Relaxed structures: I-42m Ag2ZnSnS4(001) on P4/nmm WO3(001)

1 cell of Ag2ZnSnS4(001) on 1 of WO3(001), with [100] along [100]; the film is strained by −2.7% and −2.7% in the plane and +3.2% along its normal. The learned potential PET-MAD placed the film on the substrate, for up to three pairs of terminations. DFT then relaxed up to 6 Å on each side of the interface, with the rest of the substrate held and the rest of the film rigid, and the same atoms of each slab alone.

The strained slab of I-42m Ag2ZnSnS4(001) alone (8 Ag, 16 S, 4 Sn and 4 Zn atoms), relaxed in r2SCAN+rVV10:
32
Lattice="5.3025 0 0 0 5.3025 0 0 0 35.84" pbc="T T F"
Ag 0.88 4.343 6.559
S 4.59 0.611 7.047
S 2.481 2.778 7.044
Sn 0.891 1.688 8.539
Zn 3.542 4.341 8.459
S 2.257 0.296 9.957
S 4.834 3.092 9.954
Ag 3.552 1.688 11.65
Ag 0.901 4.336 11.652
S 4.916 0.39 13.346
S 2.177 2.968 13.347
Zn 0.89 1.684 14.785
Sn 3.543 4.335 14.786
S 2.189 0.41 16.225
S 4.912 2.97 16.226
Ag 3.553 1.685 17.922
Ag 0.901 4.339 17.92
S 4.828 0.317 19.617
S 2.264 3.041 19.616
Sn 0.891 1.684 21.055
Zn 3.542 4.335 21.054
S 2.26 0.319 22.496
S 4.84 3.061 22.495
Ag 3.552 1.688 24.189
Ag 0.901 4.336 24.192
S 4.92 0.436 25.885
S 2.193 2.945 25.885
Sn 3.556 4.344 27.302
Zn 0.902 1.692 27.381
S 1.96 0.123 28.796
S 5.153 3.259 28.796
Ag 3.549 1.698 29.281
